Relaxed surfaces of SrSeS2 (P-421m)

Miller indices refer to the conventional cell with roughly a = 6.9 Å, c = 3.9 Å. A slab's termination, or an adsorbate's site, needn't be the most stable one. Unless it was free, the lattice is the bulk crystal's, which may come from another functional.

A (100) slab (8 S, 4 Se and 4 Sr atoms), relaxed in r2SCAN+rVV10:
16
Lattice="3.8848 0 0 0 6.8715 0 0 0 28.3393" pbc="T T F"
S 2.001 5.058 7.671
Se 0.75 3.58 8.741
Sr 0.081 6.711 9.301
S 1.958 2.156 10.099
S 2.061 5.459 11.224
Sr 0.065 3.291 12.315
Se 3.296 6.807 12.537
S 2.022 1.289 13.751
S 1.863 4.725 14.589
Se 0.588 3.372 15.802
Sr 3.819 6.727 16.024
S 1.824 2.023 17.115
S 1.927 5.592 18.24
Sr 3.804 3.275 19.038
Se 3.135 0.144 19.599
S 1.884 1.623 20.669

A (111) slab (32 S, 16 Se and 16 Sr atoms), relaxed in r2SCAN+rVV10 with the first 26 atoms held:
64
Lattice="7.8937 0 0 -3.8238 15.3172 0 0 0 27.537" pbc="T T F"
Sr 7.061 0.651 11.943
Sr 2.158 4.48 11.943
Sr 5.149 8.309 11.943
Sr 0.246 12.138 11.943
S 4.23 2.14 11.99
S 0.027 6.865 11.99
S 2.318 9.799 11.99
S -1.885 14.524 11.99
Se 2.47 1.153 12.964
Se 0.559 8.812 12.964
S -0.614 3.562 13.059
S -2.526 11.221 13.059
S 3.077 6.845 13.768
S 1.165 14.504 13.768
Se 4.836 5.471 13.956
Se 2.925 13.129 13.956
S 0.027 0.7 15.024
Sr 5.149 2.144 14.977
S 2.318 3.634 15.024
Sr 0.246 5.973 14.977
S -1.885 8.359 15.024
Sr 3.237 9.802 14.977
S 0.406 11.292 15.024
Sr -1.666 13.632 14.977
Se 0.559 2.646 15.999
Se -1.353 10.305 15.999
Se -1.312 10.291 7.788
S 4.854 11.664 7.783
Se 1.198 2.102 7.87
S 6.175 0.67 8.884
S 1.886 5.351 8.873
S 4.22 8.223 8.912
S 0.141 13.04 8.909
Sr -2.554 14.485 9.003
Sr 3.949 2.735 9.069
Sr -0.744 6.846 9.128
Sr 2.331 10.619 9.071
Se 2.486 7.235 9.918
S -0.583 9.739 9.854
Se 0.684 14.941 9.932
S 1.318 2.021 10.11
S 5.049 5.252 10.565
S 3.119 13.027 10.732
Se 6.83 3.885 10.884
Se 4.875 11.643 10.911
S 5.421 5.037 16.057
S 3.478 12.686 16.077
S 1.268 8.336 16.889
S 3.06 0.573 17.04
Se 3.028 6.93 17.049
Se 1.041 14.52 17.114
Sr 3.278 3.815 17.885
Sr 4.096 15.156 17.874
S 5.967 2.217 18.016
S 0.412 5.123 18.004
Sr -1.702 7.514 17.994
Sr 1.115 11.33 18.001
S 3.991 9.947 18.199
S -1.685 12.832 18.258
Se 6.779 3.968 19.138
S 3.638 6.465 19.119
S 1.72 13.993 19.163
Se -2.552 11.168 19.433
S -0.84 9.844 19.793

A (101) slab (16 S, 8 Se and 8 Sr atoms), relaxed in r2SCAN+rVV10:
32
Lattice="6.8715 0 0 0 7.8937 0 0 0 28.4277" pbc="T T F"
S 1.305 7.253 7.675
Sr 0.089 1.917 8.553
Se 3.49 2.279 8.742
S 5.636 4.819 8.903
S 2.117 3.956 9.198
Se 0.076 6.574 9.395
Sr 3.372 6.64 9.877
S 4.699 1.61 10.494
S 1.31 1.106 11.168
Sr 6.821 3.896 11.673
Se 3.42 4.104 12.208
S 5.542 6.666 12.388
S 2.11 5.877 12.611
Se 6.83 0.54 12.856
Sr 3.422 0.799 13.357
S 4.729 3.586 13.944
S 1.293 2.982 14.484
Sr 6.858 5.77 15.071
Se 3.395 6.029 15.572
S 5.546 0.692 15.817
S 2.106 7.797 16.04
Se 6.856 2.465 16.22
Sr 3.385 2.673 16.755
S 4.746 5.463 17.26
S 1.263 4.959 17.933
Sr 6.808 7.823 18.551
Se 3.511 7.888 19.033
S 5.552 2.612 19.229
S 2.2 1.749 19.525
Se 0.054 4.289 19.686
Sr 3.525 4.652 19.874
S 4.741 7.209 20.753

A (211) slab (20 S, 10 Se and 10 Sr atoms), relaxed in r2SCAN+rVV10 with the first 13 atoms held:
40
Lattice="7.8937 0 0 -3.8238 9.6418 0 0 0 26.6702" pbc="T T F"
Se 4.382 1.908 11.346
Sr 2.158 7.117 11.74
S 4.23 4.911 12.52
S 6.9 0.294 12.728
Sr -0.833 3.482 12.945
S -0.614 6.597 13.088
Se -3.057 8.691 13.339
S 1.939 2.126 13.443
Se 2.47 4.281 13.756
Sr 0.246 9.489 14.15
S 2.318 7.283 14.93
S 4.989 2.667 15.138
Sr 5.149 5.854 15.355
S 0.037 0.288 7.028
S 1.872 0.89 7.772
S -1.168 5.304 7.915
Se 0.537 3.96 8.397
Sr -0.464 8.092 8.354
S 2.263 7.084 8.59
Se 2.703 9.301 8.662
Sr 4.177 4.747 9.439
S 6.115 2.546 10.104
S -2.847 7.567 10.294
S 1.302 4.209 10.512
Sr 1.065 1.087 10.621
Se -1.121 6.284 10.929
S 0.063 9.388 11.029
S -2.51 8.987 15.482
Se 6.807 1.532 15.792
S 0.003 4.546 15.759
Se 0.508 6.712 16.115
Sr 2.402 2.427 16.66
S 0.433 9.616 17.291
Sr 3.222 8.389 17.58
S -0.42 1.774 17.951
S 2.734 5.242 18.014
S -2.067 6.965 18.281
Se 4.472 3.867 18.533
Sr -0.328 4.676 18.625
Se -1.095 8.945 18.754
